Relaxed structures from a DFT study of a Si vacancy near the interface of SiO2 on the polar faces of 4H-SiC

They can include metastable forms and reference structures, such as a clean host or a free molecule. Learned potentials proposed many of the starting structures, and made any amorphous part.

A periodic cell (C91H8O63Si119), relaxed in r2SCAN:
281
Lattice="11.0972 0 0 -0.4268 11.089 0 -0.8096 0.6209 25.9901" pbc="T T T"
C 4.058 4.626 0.506
C 4.931 1.629 0.647
C 3.162 7.611 0.61
C 7.965 1.028 0.733
C 0.972 5.291 0.724
C 6.155 6.851 0.691
C 8.276 9.015 0.694
C 10.854 0.099 0.756
C 1.889 2.37 0.758
C 10.019 3.038 0.781
C 7.035 3.877 0.771
C 9.183 6.055 0.81
C 0.182 8.276 0.799
C 5.305 9.805 0.778
C 2.319 10.549 0.756
Si 3.627 2.889 1.236
Si 2.753 5.842 1.169
Si 6.599 2.162 1.343
Si 5.739 5.117 1.288
Si 7.853 7.309 1.345
Si 4.874 8.073 1.321
Si 1.895 8.806 1.337
Si 7.036 10.308 1.268
Si 1.462 0.649 1.377
Si 0.609 3.566 1.38
Si 8.741 4.303 1.385
Si -0.225 6.573 1.432
Si 9.984 9.487 1.371
Si 4.036 11.033 1.358
Si 9.637 1.351 1.492
C 2.756 5.829 3.123
C 6.602 2.134 3.232
C 3.627 2.883 3.164
C 5.735 5.095 3.191
C 7.88 7.304 3.229
C 4.882 8.056 3.209
C 1.911 8.79 3.227
C 7.04 10.296 3.19
C 4.042 11.022 3.239
C 1.474 0.654 3.259
C 9.609 1.372 3.328
C 0.625 3.594 3.26
C 8.742 4.339 3.259
C -0.216 6.557 3.285
C 10.005 9.506 3.254
Si 5.319 3.369 3.842
Si 2.348 4.109 3.82
Si 4.456 6.325 3.82
Si 1.503 7.057 3.847
Si 6.597 8.555 3.833
Si 6.179 0.412 3.861
Si 3.192 1.162 3.857
Si 0.216 1.879 3.921
Si 8.306 2.615 3.889
Si 10.452 4.828 3.889
Si 7.445 5.578 3.851
Si 9.587 7.789 3.885
Si 3.613 9.292 3.861
Si 0.624 10.011 3.877
Si 8.733 10.735 3.898
C 5.328 3.357 5.746
C 2.356 4.104 5.732
C 7.454 5.578 5.744
C 4.467 6.324 5.727
C 1.505 7.056 5.743
C 6.601 8.548 5.735
C 6.183 0.397 5.758
C 3.197 1.152 5.762
C 0.209 1.878 5.799
C 8.308 2.611 5.773
C 10.454 4.831 5.768
C 9.595 7.79 5.768
C 3.619 9.286 5.758
C 0.63 10.012 5.773
C 8.734 10.737 5.782
Si 1.494 0.649 6.407
Si 9.587 1.375 6.398
Si 6.601 2.114 6.39
Si 3.627 2.872 6.389
Si 0.652 3.61 6.382
Si 8.739 4.342 6.372
Si 5.743 5.089 6.36
Si 2.775 5.824 6.378
Si -0.203 6.562 6.368
Si 7.877 7.311 6.364
Si 4.897 8.05 6.373
Si 1.918 8.782 6.387
Si 10.02 9.513 6.404
Si 7.028 10.258 6.404
Si 4.051 11.005 6.398
C 8.745 4.336 8.249
C 5.744 5.084 8.242
C -0.195 6.566 8.244
C 7.878 7.315 8.242
C 1.498 0.651 8.297
C 9.587 1.369 8.278
C 6.604 2.097 8.281
C 3.633 2.864 8.29
C 0.661 3.61 8.26
C 2.776 5.82 8.272
C 4.903 8.047 8.268
C 1.92 8.783 8.275
C 10.023 9.517 8.293
C 7.033 10.256 8.301
C 4.058 10.999 8.3
Si 7.01 3.832 8.849
Si 9.181 6.093 8.82
Si 1.929 2.384 8.929
Si 10.056 3.09 8.854
Si 4.051 4.589 8.92
Si 1.071 5.331 8.911
Si 6.177 6.805 8.883
Si 3.199 7.546 8.907
Si 0.215 8.284 8.906
Si 8.309 9.027 8.925
Si 5.336 9.763 8.948
Si 2.354 10.504 8.924
Si -0.643 11.248 8.918
Si 7.889 0.878 8.961
Si 4.902 1.631 8.956
C 10.075 3.081 10.714
C 7.009 3.816 10.704
C 9.189 6.091 10.666
C 1.932 2.396 10.836
C 4.058 4.591 10.829
C 1.072 5.331 10.822
C 6.177 6.797 10.768
C 3.198 7.546 10.793
C 0.215 8.281 10.797
C 8.319 9.012 10.834
C 2.36 10.508 10.814
C -0.639 11.259 10.808
C 7.9 0.862 10.911
C 4.907 1.631 10.888
C 5.346 9.757 10.862
Si 8.752 4.337 11.107
Si 1.505 0.66 11.417
Si 5.792 5.068 11.397
Si -0.238 6.549 11.405
Si 7.879 7.262 11.371
Si 1.925 8.781 11.423
Si 10.043 9.529 11.412
Si 9.623 1.416 11.461
Si 6.631 2.131 11.491
Si 3.627 2.887 11.512
Si 0.632 3.615 11.46
Si 2.787 5.834 11.46
Si 4.915 8.026 11.462
Si 4.059 10.976 11.505
Si 7.047 10.184 11.581
C 8.785 4.305 12.834
C 8.052 7.069 13.196
C 1.52 0.675 13.274
C 5.842 5.048 13.281
C -0.263 6.534 13.315
C 4.798 7.981 13.293
C 1.908 8.793 13.297
C 10.057 9.57 13.281
C 9.669 1.509 13.41
C 6.653 2.159 13.431
C 0.61 3.642 13.412
C 2.811 5.848 13.366
C 4.068 10.97 13.425
C 3.613 2.913 13.476
C 7.141 10.322 13.6
Si 7.645 5.382 13.826
Si 9.595 7.83 13.85
Si 8.396 2.862 13.905
Si 10.229 4.791 13.865
Si 4.613 6.304 13.928
Si 1.459 7.073 13.905
Si 0.667 10.043 13.901
Si 3.207 1.138 13.973
Si 0.295 1.903 13.993
Si 5.369 3.4 13.993
Si 3.616 9.196 14.033
Si 8.874 10.895 13.96
Si 6.187 0.433 14.066
Si 2.282 4.201 14.057
O 7.182 9.176 14.633
C 8.752 4.382 15.161
H 1.279 7.151 15.35
O 9.417 7.983 15.466
O 0.727 10.225 15.547
O 3 1.042 15.604
O 5.52 3.635 15.625
O 4.826 6.179 15.565
O 8.955 10.691 15.604
O 5.992 0.448 15.67
O 0.473 1.688 15.653
O 2.007 4.5 15.672
O 3.35 8.941 15.652
Si 8.382 9.185 15.855
Si 1.569 0.572 16.222
H 8.726 4.427 16.246
Si 5.187 4.93 16.543
H 10.383 1.764 17.11
Si 2.396 5.161 17.11
O 2.43 6.78 17.115
Si 3.078 8.274 17.116
Si 6.165 0.793 17.221
O 7.422 1.802 17.336
O 3.875 4.596 17.429
O 8.181 8.902 17.409
O 6.261 5.304 17.687
O 1.68 0.48 17.823
O 4.847 1.554 17.783
O 4.536 8.194 17.796
O 9.995 1.582 17.977
O 5.963 10.465 17.987
O 2.118 9.168 18.077
O 1.492 4.614 18.336
Si 8.58 2.207 18.39
O 8.689 3.833 18.499
O 8.858 6.55 18.624
Si 5.492 9.093 18.723
Si 8.226 8.041 18.785
Si 1.496 10.396 18.939
Si 4.531 2.273 19.201
O 6.663 8.082 19.195
O 2.966 2.636 19.335
Si 5.856 5.092 19.287
Si 8.668 5.151 19.448
O 5.453 3.544 19.489
O 0.071 10.112 19.618
Si 1.857 3.748 19.672
H 4.806 5.995 19.744
O 8.122 1.525 19.786
O 9.017 8.781 19.964
O 7.215 5.288 20.148
O 4.722 9.541 20.052
O 0.493 3.052 20.2
O 2.467 10.762 20.201
O 4.971 1.192 20.314
O 9.789 4.95 20.594
Si 10.043 9.764 20.714
Si 4.015 10.816 20.718
O 2.413 4.696 20.894
Si 8.646 1.23 21.279
Si -0.556 3.68 21.279
O 9.232 11.048 21.283
O 9.482 2.555 21.724
O 1.037 6.749 21.739
O -0.368 9 21.97
O 7.342 0.972 22.225
Si 1.626 5.301 22.182
O 4.493 10.726 22.263
O 0.366 4.289 22.489
Si 0.14 7.675 22.719
Si 5.623 11.559 23.09
O 9.944 6.8 23.196
O 2.502 5.562 23.522
O 5.241 1.611 23.868
O 1.091 7.999 24.002
O 8.841 4.453 24.102
O 4.041 3.704 24.205
O 9.781 2.022 24.308
O 5.072 5.976 24.309
O 3.915 8.156 24.255
O 6.661 8.246 24.271
O 2.416 10.123 24.342
O 8.708 10.366 24.327
O 6.163 10.66 24.306
O 0.004 11.211 24.33
O 2.617 1.575 24.365
Si 9.591 5.877 24.468
Si 3.655 5.186 24.606
Si 2.422 8.559 24.745
Si 4.06 2.216 24.756
Si 5.309 7.503 24.811
Si 7.311 9.666 24.831
Si 1.503 11.31 24.905
Si 9.637 11.613 24.881
Si 8.813 3.11 25.042
O 7.467 2.121 25.325
O -0.088 5.677 25.279
O 8.543 6.756 25.351
H 1.001 3.002 25.653
H 6.258 4.485 25.666
H -0.645 8.849 25.694
H 4.463 10.44 25.675

A periodic cell (C91H8O63Si119), relaxed in r2SCAN:
281
Lattice="11.0972 0 0 -0.4268 11.089 0 -0.8096 0.6209 25.9901" pbc="T T T"
C 4.068 4.623 0.499
C 4.938 1.625 0.64
C 3.176 7.611 0.612
C 7.972 1.027 0.724
C 0.981 5.289 0.719
C 6.166 6.85 0.686
C 8.287 9.011 0.693
C 10.861 0.097 0.753
C 1.896 2.369 0.751
C 10.026 3.038 0.774
C 7.044 3.877 0.764
C 9.192 6.053 0.809
C 0.193 8.275 0.794
C 5.312 9.803 0.775
C 2.327 10.547 0.751
Si 3.634 2.886 1.23
Si 2.763 5.841 1.163
Si 6.607 2.161 1.335
Si 5.748 5.117 1.282
Si 7.863 7.306 1.343
Si 4.885 8.072 1.32
Si 1.905 8.804 1.335
Si 7.044 10.307 1.26
Si 1.47 0.648 1.372
Si 0.617 3.566 1.375
Si 8.749 4.302 1.38
Si -0.215 6.572 1.427
Si 9.995 9.485 1.368
Si 4.043 11.03 1.354
Si 9.645 1.351 1.484
C 2.765 5.83 3.119
C 6.61 2.137 3.223
C 3.633 2.884 3.157
C 5.742 5.097 3.183
C 7.89 7.304 3.224
C 4.891 8.058 3.205
C 1.921 8.791 3.223
C 10.017 9.507 3.249
C 7.05 10.298 3.18
C 4.05 11.023 3.233
C 1.484 0.654 3.252
C 9.619 1.374 3.32
C 0.635 3.596 3.254
C 8.751 4.341 3.252
C -0.205 6.557 3.28
Si 5.325 3.372 3.832
Si 2.357 4.113 3.816
Si 7.453 5.578 3.842
Si 4.464 6.328 3.815
Si 1.513 7.059 3.846
Si 6.606 8.557 3.825
Si 6.187 0.414 3.851
Si 3.201 1.163 3.853
Si 0.228 1.881 3.913
Si 8.315 2.617 3.88
Si 10.461 4.83 3.884
Si 9.598 7.79 3.878
Si 3.623 9.293 3.858
Si 0.637 10.012 3.873
Si 8.743 10.736 3.888
C 6.191 0.402 5.744
C 5.33 3.365 5.731
C 2.364 4.113 5.73
C 7.46 5.578 5.731
C 4.474 6.332 5.722
C 1.514 7.061 5.744
C 6.61 8.552 5.723
C 3.207 1.156 5.758
C 0.225 1.883 5.788
C 8.317 2.616 5.761
C 10.463 4.835 5.763
C 9.606 7.793 5.759
C 3.629 9.291 5.754
C 0.647 10.015 5.767
C 8.747 10.74 5.768
Si 5.748 5.093 6.348
Si 7.885 7.31 6.344
Si 1.505 0.652 6.404
Si 9.602 1.381 6.379
Si 6.604 2.123 6.368
Si 3.634 2.877 6.384
Si 0.662 3.615 6.377
Si 8.747 4.347 6.364
Si 2.784 5.833 6.381
Si -0.196 6.565 6.368
Si 4.907 8.057 6.367
Si 1.932 8.785 6.39
Si 10.036 9.518 6.389
Si 7.038 10.264 6.385
Si 4.064 11.01 6.394
C 9.606 1.38 8.249
C 6.601 2.114 8.248
C 8.752 4.347 8.241
C 5.744 5.092 8.23
C -0.189 6.572 8.247
C 7.883 7.313 8.213
C 1.509 0.653 8.296
C 3.635 2.87 8.286
C 0.67 3.617 8.256
C 2.784 5.834 8.284
C 4.917 8.058 8.267
C 1.94 8.786 8.285
C 10.045 9.522 8.269
C 7.049 10.267 8.274
C 4.072 11.003 8.298
Si 10.062 3.098 8.844
Si 7.013 3.843 8.829
Si 9.182 6.106 8.819
Si 7.899 0.91 8.903
Si 4.908 1.638 8.945
Si 1.931 2.386 8.928
Si 4.053 4.592 8.916
Si 1.076 5.336 8.913
Si 6.186 6.81 8.861
Si 3.224 7.558 8.927
Si 0.231 8.292 8.905
Si 8.332 9.024 8.875
Si 5.361 9.775 8.943
Si 2.368 10.51 8.932
Si -0.639 11.251 8.908
C 10.07 3.098 10.702
C 7.002 3.835 10.681
C 9.176 6.116 10.675
C 6.184 6.794 10.748
C 8.353 8.996 10.745
C 7.906 0.932 10.799
C 1.922 2.392 10.837
C 4.05 4.59 10.828
C 1.072 5.336 10.827
C 3.246 7.563 10.848
C 0.241 8.287 10.797
C 2.38 10.514 10.825
C -0.648 11.258 10.801
C 4.905 1.636 10.878
C 5.403 9.775 10.88
Si 8.748 4.349 11.091
Si 7.869 7.287 11.348
Si 1.495 0.652 11.422
Si 9.601 1.426 11.44
Si 5.782 5.067 11.38
Si -0.24 6.56 11.394
Si 1.942 8.794 11.443
Si 10.039 9.519 11.407
Si 6.624 2.152 11.458
Si 3.614 2.878 11.51
Si 0.617 3.61 11.46
Si 2.786 5.836 11.46
Si 4.98 8.038 11.457
Si 7.182 10.264 11.469
Si 4.093 10.981 11.52
C 8.741 4.37 12.816
C 1.478 0.646 13.279
C 5.802 5.057 13.269
C -0.315 6.54 13.297
C 7.746 7.298 13.288
C 1.935 8.794 13.324
C 9.952 9.541 13.264
C 9.52 1.448 13.389
C 6.619 2.228 13.38
C 0.546 3.601 13.417
C 2.784 5.857 13.374
C 5.148 8.005 13.424
C 4.132 10.961 13.44
C 3.576 2.897 13.48
Si 7.606 5.392 13.805
Si 9.54 7.826 13.811
Si 8.268 10.825 13.762
Si 8.347 2.897 13.857
Si 10.192 4.796 13.856
Si 4.563 6.253 13.937
Si 1.414 7.085 13.906
C 6.588 8.008 13.933
Si 0.57 10.022 13.901
Si 3.19 1.107 13.987
Si 0.178 1.822 13.985
Si 5.332 3.4 13.975
Si 6.325 0.504 14.136
Si 2.232 4.171 14.057
Si 3.667 9.218 14.077
C 8.707 4.406 15.149
O 6.777 8.494 15.156
H 1.234 7.142 15.353
O 9.381 7.848 15.446
O 8.473 10.412 15.402
O 2.927 1.004 15.611
O 5.492 3.632 15.611
O 4.787 6.159 15.57
O 0.632 10.186 15.554
O 5.8 0.663 15.68
O 0.377 1.63 15.652
O 1.963 4.485 15.67
O 3.382 8.928 15.679
Si 8.294 8.925 15.951
Si 1.492 0.531 16.221
H 8.676 4.441 16.235
Si 5.153 4.904 16.549
H 10.33 1.755 17.089
Si 2.36 5.143 17.107
O 2.416 6.761 17.104
Si 3.069 8.25 17.136
Si 6.118 0.793 17.231
O 7.355 1.82 17.382
O 3.837 4.569 17.424
O 8.375 8.85 17.528
O 6.225 5.285 17.694
O 1.619 0.438 17.826
O 4.511 8.158 17.848
O 6.015 10.389 17.817
O 4.806 1.426 17.941
O 9.937 1.529 17.944
O 2.091 9.139 18.073
O 1.447 4.614 18.333
Si 8.546 2.17 18.413
O 8.678 3.789 18.563
O 8.852 6.496 18.7
Si 5.513 9.102 18.678
Si 8.256 7.992 18.895
Si 1.464 10.361 18.941
O 6.669 8.086 19.181
Si 4.464 2.258 19.282
O 2.895 2.62 19.319
Si 5.81 5.08 19.293
O 5.389 3.539 19.494
Si 8.63 5.101 19.515
O 0.042 10.052 19.625
Si 1.801 3.74 19.667
H 4.769 5.998 19.738
O 8.11 1.455 19.8
O 4.794 9.678 19.979
O 9.01 8.689 20.12
O 0.434 3.054 20.197
O 7.16 5.257 20.172
O 2.45 10.711 20.201
O 4.841 1.271 20.499
O 9.726 4.923 20.683
Si 3.987 10.826 20.748
Si 10.055 9.726 20.77
O 2.383 4.671 20.888
Si 8.635 1.18 21.297
Si -0.587 3.649 21.319
O 9.242 11.017 21.311
O 9.458 2.511 21.744
O 1.032 6.719 21.753
O -0.304 9.012 22.023
O 7.325 0.911 22.226
Si 1.616 5.269 22.192
O 4.491 10.633 22.278
O 0.362 4.251 22.512
Si 0.163 7.658 22.744
Si 5.605 11.507 23.093
O 9.949 6.803 23.202
O 2.51 5.524 23.518
O 5.22 1.568 23.85
O 1.119 7.96 24.023
O 8.844 4.45 24.093
O 4.082 3.694 24.206
O 9.786 2.021 24.31
O 5.077 5.976 24.3
O 3.931 8.161 24.255
O 6.677 8.237 24.264
O 2.41 10.117 24.334
O 8.71 10.367 24.322
O 6.16 10.643 24.327
O 0.007 11.209 24.326
O 2.614 1.578 24.362
Si 9.594 5.871 24.468
Si 3.67 5.173 24.602
Si 4.065 2.204 24.751
Si 5.322 7.501 24.808
Si 2.44 8.556 24.752
Si 7.322 9.656 24.833
Si 1.505 11.308 24.901
Si 9.642 11.611 24.879
Si 8.815 3.11 25.038
O 7.464 2.125 25.315
O -0.085 5.668 25.275
O 8.547 6.752 25.35
H 1.006 3.001 25.646
H 6.267 4.486 25.66
H -0.634 8.848 25.688
H 4.467 10.436 25.673

A periodic cell (C91H8O63Si119), relaxed in r2SCAN:
281
Lattice="11.0972 0 0 -0.4268 11.089 0 -0.8096 0.6209 25.9901" pbc="T T T"
C 4.061 4.626 0.499
C 4.928 1.629 0.65
C 3.171 7.612 0.616
C 7.964 1.028 0.728
C 0.975 5.288 0.719
C 6.16 6.85 0.689
C 8.277 9.015 0.691
C 10.854 0.1 0.753
C 1.889 2.37 0.752
C 10.018 3.038 0.776
C 7.036 3.876 0.766
C 9.185 6.053 0.803
C 0.185 8.276 0.792
C 5.306 9.806 0.772
C 2.32 10.547 0.75
Si 3.625 2.89 1.233
Si 2.755 5.841 1.165
Si 6.599 2.162 1.34
Si 5.741 5.117 1.284
Si 7.856 7.308 1.34
Si 4.879 8.073 1.321
Si 1.897 8.805 1.333
Si 7.036 10.309 1.262
Si 1.462 0.649 1.371
Si 0.608 3.566 1.377
Si 8.741 4.303 1.38
Si -0.223 6.571 1.424
Si 9.985 9.487 1.366
Si 4.035 11.031 1.355
Si 9.636 1.352 1.488
C 2.754 5.828 3.118
C 6.6 2.136 3.228
C 3.623 2.885 3.159
C 5.733 5.095 3.184
C 7.881 7.304 3.222
C 4.882 8.057 3.204
C 1.909 8.791 3.221
C 10.004 9.508 3.247
C 7.038 10.298 3.183
C 4.039 11.022 3.233
C 1.474 0.656 3.251
C 9.606 1.374 3.324
C 0.623 3.594 3.256
C 8.74 4.34 3.253
C -0.217 6.556 3.277
Si 5.315 3.37 3.836
Si 2.344 4.11 3.817
Si 7.443 5.578 3.844
Si 4.454 6.325 3.813
Si 1.501 7.057 3.842
Si 6.596 8.557 3.825
Si 6.175 0.414 3.855
Si 3.19 1.163 3.853
Si 0.214 1.88 3.916
Si 8.303 2.618 3.886
Si 10.449 4.829 3.885
Si 9.588 7.791 3.875
Si 3.612 9.292 3.855
Si 0.624 10.014 3.868
Si 8.73 10.737 3.891
C 5.32 3.361 5.738
C 2.349 4.105 5.729
C 7.449 5.58 5.734
C 4.461 6.324 5.716
C 1.5 7.058 5.738
C 6.597 8.55 5.723
C 3.615 9.288 5.749
C 6.176 0.401 5.75
C 3.193 1.155 5.758
C 0.206 1.88 5.792
C 8.302 2.616 5.769
C 10.448 4.834 5.765
C 9.595 7.795 5.755
C 0.629 10.018 5.761
C 8.729 10.741 5.774
Si 7.876 7.314 6.343
Si 1.491 0.653 6.401
Si 9.583 1.381 6.389
Si 6.592 2.119 6.382
Si 3.621 2.875 6.388
Si 0.644 3.611 6.379
Si 8.732 4.347 6.372
Si 5.737 5.091 6.352
Si 2.77 5.824 6.372
Si -0.209 6.565 6.364
Si 4.892 8.05 6.359
Si 1.914 8.786 6.377
Si 10.022 9.52 6.387
Si 7.019 10.261 6.391
Si 4.045 11.006 6.393
C 5.737 5.088 8.231
C -0.206 6.571 8.242
C 7.879 7.323 8.211
C 4.895 8.04 8.249
C 1.493 0.658 8.294
C 9.58 1.379 8.268
C 6.589 2.106 8.271
C 3.626 2.867 8.29
C 0.647 3.611 8.259
C 8.735 4.347 8.253
C 2.766 5.819 8.265
C 1.915 8.789 8.262
C 10.028 9.528 8.271
C 7.019 10.261 8.286
C 4.048 10.996 8.296
Si 6.997 3.84 8.85
Si 9.166 6.107 8.823
Si 7.877 0.893 8.93
Si 1.921 2.391 8.928
Si 10.041 3.099 8.86
Si 4.046 4.595 8.918
Si 1.059 5.332 8.902
Si 6.184 6.81 8.856
Si 3.189 7.548 8.894
Si 0.214 8.292 8.894
Si 8.315 9.036 8.874
Si 5.316 9.746 8.936
Si 2.345 10.505 8.922
Si -0.65 11.26 8.906
Si 4.891 1.626 8.957
C 10.044 3.096 10.729
C 6.988 3.823 10.706
C 9.161 6.125 10.682
C 6.211 6.794 10.724
C 1.919 2.408 10.835
C 4.053 4.604 10.828
C 1.046 5.331 10.806
C 3.173 7.542 10.774
C 0.212 8.292 10.789
C 8.332 9.043 10.76
C 2.344 10.507 10.817
C -0.648 11.279 10.801
C 7.88 0.883 10.863
C 4.889 1.613 10.895
C 5.321 9.71 10.86
Si 8.724 4.36 11.122
Si 1.499 0.674 11.416
Si 5.791 5.099 11.405
Si 2.762 5.84 11.442
Si -0.253 6.559 11.379
Si 7.882 7.331 11.351
Si 1.923 8.782 11.436
Si 10.043 9.547 11.378
Si 7.037 10.21 11.43
Si 9.595 1.421 11.455
Si 6.608 2.139 11.482
Si 3.62 2.894 11.512
Si 0.609 3.622 11.46
Si 4.903 7.915 11.476
Si 4.045 10.936 11.52
C 8.714 4.402 12.852
C 1.514 0.695 13.275
C 5.813 5.194 13.281
C 2.771 5.907 13.325
C -0.311 6.54 13.281
C 7.851 7.477 13.298
C 1.876 8.789 13.319
C 10.063 9.591 13.256
C 9.595 1.482 13.438
C 6.625 2.156 13.429
C 0.576 3.654 13.418
C 7.092 10.075 13.351
C 4.06 10.876 13.445
C 3.609 2.929 13.473
Si 7.602 5.506 13.846
Si 4.5 6.692 13.84
Si 9.669 7.869 13.843
Si 8.341 2.917 13.906
Si 10.19 4.814 13.867
Si 1.405 7.072 13.886
C 7.227 8.682 13.919
Si 0.661 10.068 13.891
Si 8.809 10.806 13.935
Si 6.183 0.341 14.014
Si 3.214 1.125 13.982
Si 0.262 1.901 14.007
Si 5.353 3.495 13.98
Si 2.282 4.238 14.04
Si 3.534 9.022 14.257
C 8.722 4.454 15.178
H 1.24 7.113 15.333
O 7.107 8.616 15.266
O 4.862 6.346 15.486
O 9.598 7.971 15.479
O 0.624 10.25 15.537
O 2.975 1.03 15.61
O 5.503 3.741 15.606
O 8.78 10.557 15.57
O 5.688 11.44 15.622
O 0.457 1.695 15.67
O 2.009 4.521 15.656
O 3.107 9.14 15.87
Si 8.545 9.039 16.092
Si 1.546 0.56 16.234
H 8.709 4.489 16.264
Si 5.197 5.094 16.463
H 10.413 1.795 17.119
Si 2.388 5.191 17.091
O 2.34 6.806 17.124
Si 6.222 0.707 17.178
Si 2.973 8.293 17.248
O 7.437 1.756 17.341
O 3.904 4.736 17.38
O 6.287 5.409 17.625
O 4.867 1.409 17.736
O 8.593 8.926 17.659
O 1.24 11.507 17.835
O 4.47 8.181 17.858
O 6.068 10.367 17.909
O 10.007 1.536 17.958
O 1.507 4.593 18.311
O 2.012 9.075 18.291
Si 8.596 2.158 18.394
O 8.709 3.783 18.504
O 8.919 6.502 18.706
Si 5.514 9.063 18.706
Si 8.319 7.988 18.953
Si 1.439 10.395 19.024
Si 4.567 2.232 19.105
O 6.713 8.06 19.129
O 3.011 2.64 19.244
Si 5.876 5.071 19.198
O 5.52 3.498 19.282
Si 8.684 5.083 19.477
Si 1.893 3.728 19.637
H 4.812 5.919 19.723
O 0.003 10.159 19.707
O 8.16 1.464 19.792
O 4.778 9.596 20.024
O 7.207 5.232 20.118
O 0.539 3.018 20.182
O 9.022 8.646 20.231
O 2.462 10.789 20.239
O 4.981 1.217 20.288
O 9.796 4.881 20.625
Si 4.027 10.842 20.705
Si 10.043 9.734 20.845
O 2.443 4.675 20.864
Si 8.65 1.204 21.304
Si -0.508 3.624 21.279
O 9.188 10.993 21.386
O 9.533 2.501 21.724
O 1.05 6.721 21.737
O -0.272 9.023 22.071
O 7.329 1.008 22.235
Si 1.659 5.274 22.16
O 4.498 10.744 22.249
O 0.417 4.243 22.479
Si 0.182 7.641 22.749
Si 5.623 11.563 23.095
O 9.964 6.783 23.192
O 2.535 5.544 23.495
O 5.241 1.597 23.89
O 1.131 7.925 24.037
O 8.841 4.446 24.092
O 4.058 3.697 24.21
O 9.779 2.021 24.306
O 5.084 5.974 24.307
O 3.934 8.163 24.258
O 6.677 8.238 24.27
O 2.397 10.105 24.329
O 8.712 10.364 24.328
O 6.167 10.646 24.294
O 0.003 11.216 24.326
O 2.62 1.568 24.362
Si 9.595 5.865 24.465
Si 3.669 5.181 24.6
Si 4.058 2.211 24.765
Si 5.322 7.5 24.812
Si 2.44 8.549 24.757
Si 7.317 9.661 24.828
Si 1.502 11.303 24.899
Si 9.638 11.613 24.879
Si 8.811 3.108 25.039
O 7.466 2.119 25.321
O -0.087 5.656 25.277
O 8.551 6.751 25.344
H 1 3.005 25.647
H 6.259 4.483 25.661
H -0.644 8.85 25.687
H 4.463 10.439 25.67
